Relaxed point defects in NiFe2Si3 (P212121)

Each is one defect in a periodic cell, named by the atoms that it adds and removes. Nearby atoms may have rearranged, and its site needn't be the most stable one. Unless it was free, the lattice is the bulk crystal's, which may come from another functional.

One Fe vacancy (Fe31Ni16Si48, net moment 2.9 μB), relaxed in r2SCAN:
95
Lattice="0 8.8283 -0.0095 0 -0.0094 8.8736 13.3082 0 0" pbc="T T T"
Fe 9.489 0.635 0.557
Fe 9.521 5.053 0.577
Ni 0.606 0.643 0.675
Fe 5.079 0.633 0.654
Si 1.567 2.918 0.718
Si 6.017 2.888 0.729
Si 10.385 2.946 0.673
Ni 0.582 5.03 0.675
Fe 5.071 5.021 0.652
Si 1.552 7.323 0.718
Si 5.989 7.312 0.727
Si 10.358 7.313 0.664
Si 7.359 0.683 1.482
Si 11.719 0.718 1.497
Ni 12.652 2.844 1.537
Si 7.389 5.075 1.492
Ni 12.669 7.219 1.535
Si 2.921 0.699 1.583
Fe 3.856 2.849 1.615
Fe 8.24 2.82 1.583
Si 11.646 5.036 1.566
Si 2.905 5.123 1.584
Fe 3.854 7.246 1.619
Fe 8.221 7.244 1.572
Si 9.61 1.515 2.847
Fe 1.556 3.779 2.845
Si 9.647 5.87 2.825
Fe 1.552 8.199 2.841
Fe 10.501 8.199 2.802
Ni 6.032 3.794 2.885
Si 0.688 5.934 2.942
Ni 6.035 8.217 2.883
Si 0.669 1.528 2.955
Si 5.071 1.507 2.956
Si 5.077 5.919 2.954
Si 12.552 3.76 3.643
Si 8.262 3.705 3.668
Si 8.243 8.113 3.695
Si 12.621 8.137 3.687
Ni 7.269 1.582 3.759
Fe 11.713 1.602 3.783
Si 3.689 3.722 3.777
Ni 7.272 5.993 3.753
Fe 11.755 5.977 3.754
Si 3.687 8.134 3.765
Fe 2.819 1.566 3.864
Fe 2.82 5.985 3.865
Fe 9.487 0.637 4.999
Fe 9.465 5.022 4.981
Ni 0.613 0.613 5.108
Fe 5.067 0.613 5.091
Si 1.551 2.913 5.136
Si 10.369 2.922 5.067
Ni 0.608 5.027 5.097
Fe 5.075 5.039 5.087
Si 1.561 7.323 5.146
Si 10.355 7.291 5.062
Si 5.994 2.895 5.161
Si 6.002 7.305 5.158
Si 7.354 0.677 5.914
Si 11.728 0.692 5.901
Si 7.353 5.094 5.913
Si 11.71 5.106 5.871
Si 2.913 0.703 6.024
Fe 8.221 2.828 6.01
Ni 12.68 2.819 5.975
Si 2.917 5.108 6.015
Ni 12.678 7.225 5.971
Fe 8.217 7.251 6.006
Fe 3.851 2.834 6.053
Fe 3.854 7.248 6.05
Fe 10.497 3.798 7.235
Fe 10.512 8.18 7.238
Si 9.595 1.515 7.28
Fe 1.552 3.775 7.283
Ni 6.036 3.797 7.322
Si 9.561 5.912 7.284
Fe 1.557 8.19 7.29
Ni 6.031 8.207 7.321
Si 0.69 1.519 7.383
Si 5.074 1.505 7.394
Si 0.684 5.927 7.387
Si 5.074 5.918 7.394
Si 12.627 3.729 8.123
Si 8.228 8.111 8.144
Si 12.648 8.137 8.139
Ni 7.28 1.573 8.191
Fe 11.732 1.58 8.216
Si 3.693 3.716 8.203
Si 8.236 3.696 8.164
Ni 7.272 5.976 8.207
Fe 11.719 6.002 8.212
Si 3.697 8.13 8.214
Fe 2.823 1.569 8.303
Fe 2.82 5.977 8.301

One Ni vacancy (Fe32Ni15Si48, net moment 0.5 μB), relaxed in r2SCAN:
95
Lattice="0 8.8283 -0.0095 0 -0.0094 8.8736 13.3082 0 0" pbc="T T T"
Fe 9.482 0.629 0.555
Si 10.366 2.893 0.649
Fe 9.484 5.049 0.562
Fe 5.077 0.642 0.655
Si 1.558 2.902 0.71
Si 6.006 2.894 0.728
Ni 0.598 5.032 0.654
Fe 5.065 5.029 0.653
Si 5.98 7.319 0.724
Si 10.329 7.305 0.663
Si 1.53 7.421 0.666
Si 11.772 0.645 1.429
Si 7.354 0.687 1.484
Ni 12.69 2.775 1.545
Si 7.35 5.095 1.479
Si 11.728 5.105 1.472
Ni 12.697 7.243 1.538
Si 2.893 0.707 1.55
Fe 8.221 2.839 1.57
Fe 3.856 2.854 1.619
Si 2.892 5.132 1.578
Fe 3.852 7.252 1.615
Fe 8.206 7.251 1.579
Si 9.594 1.507 2.835
Fe 1.545 3.763 2.841
Fe 10.512 3.775 2.804
Si 9.574 5.904 2.843
Fe 1.573 8.207 2.821
Fe 10.515 8.192 2.808
Ni 6.035 3.803 2.892
Si 0.706 5.935 2.933
Ni 6.027 8.217 2.884
Si 0.695 1.486 2.95
Si 5.064 1.506 2.953
Si 5.066 5.92 2.952
Si 8.236 3.697 3.708
Si 12.632 3.712 3.697
Si 8.223 8.121 3.708
Si 12.68 8.146 3.684
Ni 7.27 1.58 3.759
Fe 11.744 1.551 3.774
Si 3.684 3.723 3.782
Ni 7.269 5.99 3.758
Fe 11.73 6.015 3.771
Si 3.691 8.135 3.766
Fe 2.824 1.565 3.87
Fe 2.824 5.986 3.86
Fe 9.49 0.627 5.001
Fe 9.487 5.04 4.998
Ni 0.626 0.606 5.131
Fe 5.07 0.619 5.09
Si 10.367 2.887 5.085
Ni 0.612 5.031 5.092
Fe 5.075 5.042 5.086
Si 10.356 7.306 5.094
Si 1.554 2.887 5.161
Si 5.985 2.893 5.162
Si 1.574 7.318 5.154
Si 5.992 7.309 5.161
Si 7.355 0.681 5.919
Si 11.732 0.677 5.921
Si 7.352 5.091 5.914
Si 11.739 5.111 5.908
Si 2.915 0.709 6.041
Fe 8.223 2.831 6.01
Ni 12.688 2.792 5.983
Si 2.919 5.11 6.016
Fe 8.216 7.247 6.01
Ni 12.698 7.237 5.996
Fe 3.85 2.835 6.058
Fe 3.851 7.255 6.058
Fe 10.523 3.784 7.24
Si 9.607 1.503 7.28
Fe 1.553 3.772 7.281
Ni 6.033 3.8 7.324
Si 9.56 5.889 7.276
Fe 1.566 8.178 7.292
Ni 6.025 8.215 7.321
Fe 10.527 8.152 7.268
Si 5.072 1.511 7.397
Si 0.7 5.926 7.378
Si 5.067 5.921 7.396
Si 0.675 1.461 7.478
Si 8.238 3.692 8.144
Si 12.639 3.668 8.143
Si 8.219 8.115 8.143
Fe 11.742 1.534 8.23
Ni 7.275 1.571 8.19
Si 3.686 3.725 8.203
Ni 7.266 5.989 8.197
Fe 11.729 6.039 8.215
Si 3.683 8.147 8.22
Si 12.742 8.224 8.236
Fe 2.82 1.587 8.313
Fe 2.819 5.984 8.306

One Si vacancy (Fe32Ni16Si47, net moment 0.7 μB), relaxed in r2SCAN:
95
Lattice="0 8.8283 -0.0095 0 -0.0094 8.8736 13.3082 0 0" pbc="T T T"
Fe 9.48 0.625 0.561
Fe 9.495 5.037 0.566
Si 10.363 7.299 0.65
Ni 0.609 0.622 0.658
Fe 5.076 0.627 0.654
Si 1.566 2.914 0.72
Si 6.003 2.887 0.731
Si 10.365 2.894 0.673
Ni 0.637 5.043 0.669
Fe 5.071 5.03 0.652
Si 1.567 7.328 0.726
Si 5.986 7.31 0.726
Si 7.348 0.678 1.48
Si 11.724 0.718 1.484
Ni 12.692 2.824 1.523
Si 7.361 5.092 1.481
Si 11.79 5.068 1.514
Ni 12.684 7.246 1.526
Si 2.92 0.704 1.592
Fe 3.866 2.847 1.612
Fe 8.213 2.833 1.577
Si 2.91 5.119 1.59
Fe 3.849 7.25 1.622
Fe 8.216 7.246 1.566
Si 9.568 1.481 2.841
Fe 1.544 3.783 2.843
Fe 10.542 3.755 2.849
Si 9.589 5.92 2.842
Fe 10.494 8.188 2.795
Ni 6.032 3.803 2.89
Fe 1.545 8.21 2.857
Ni 6.027 8.212 2.887
Si 5.068 1.509 2.959
Si 0.667 1.559 2.955
Si 0.666 5.922 2.968
Si 5.066 5.921 2.959
Si 8.233 3.696 3.711
Si 8.23 8.11 3.701
Si 12.616 8.14 3.687
Ni 7.27 1.575 3.758
Fe 11.718 1.604 3.755
Si 3.681 3.728 3.765
Ni 7.266 5.989 3.759
Fe 11.743 6 3.768
Si 3.691 8.138 3.777
Fe 2.816 1.576 3.866
Fe 2.814 5.99 3.859
Fe 9.479 0.627 5.005
Fe 9.48 5.037 4.996
Ni 0.592 0.624 5.103
Fe 5.073 0.627 5.094
Si 1.515 2.941 5.116
Si 10.385 2.904 5.104
Fe 5.067 5.025 5.089
Ni 0.605 5.052 5.111
Si 10.356 7.298 5.079
Si 5.997 2.887 5.166
Si 1.559 7.323 5.153
Si 5.984 7.306 5.162
Si 7.347 0.676 5.918
Si 11.723 0.708 5.909
Si 11.75 5.04 5.854
Si 7.351 5.089 5.918
Si 2.912 0.702 6.017
Fe 8.225 2.831 6.013
Ni 12.701 2.819 6.004
Si 2.903 5.12 6.006
Fe 8.214 7.239 6.006
Ni 12.679 7.214 5.977
Fe 3.846 2.84 6.051
Fe 3.848 7.249 6.056
Fe 10.512 8.181 7.231
Si 9.573 1.486 7.283
Fe 1.567 3.779 7.283
Ni 6.031 3.794 7.325
Fe 10.514 3.773 7.259
Si 9.594 5.913 7.276
Fe 1.557 8.197 7.285
Ni 6.029 8.207 7.322
Si 0.698 1.521 7.384
Si 5.069 1.506 7.394
Si 0.69 5.923 7.383
Si 5.068 5.916 7.39
Si 12.661 3.72 8.147
Si 8.23 8.103 8.138
Si 12.63 8.128 8.13
Ni 7.273 1.569 8.191
Fe 11.718 1.584 8.21
Si 3.691 3.718 8.209
Si 8.23 3.696 8.153
Ni 7.268 5.983 8.196
Fe 11.737 5.969 8.222
Si 3.695 8.129 8.213
Fe 2.824 1.566 8.307
Fe 2.82 5.981 8.302
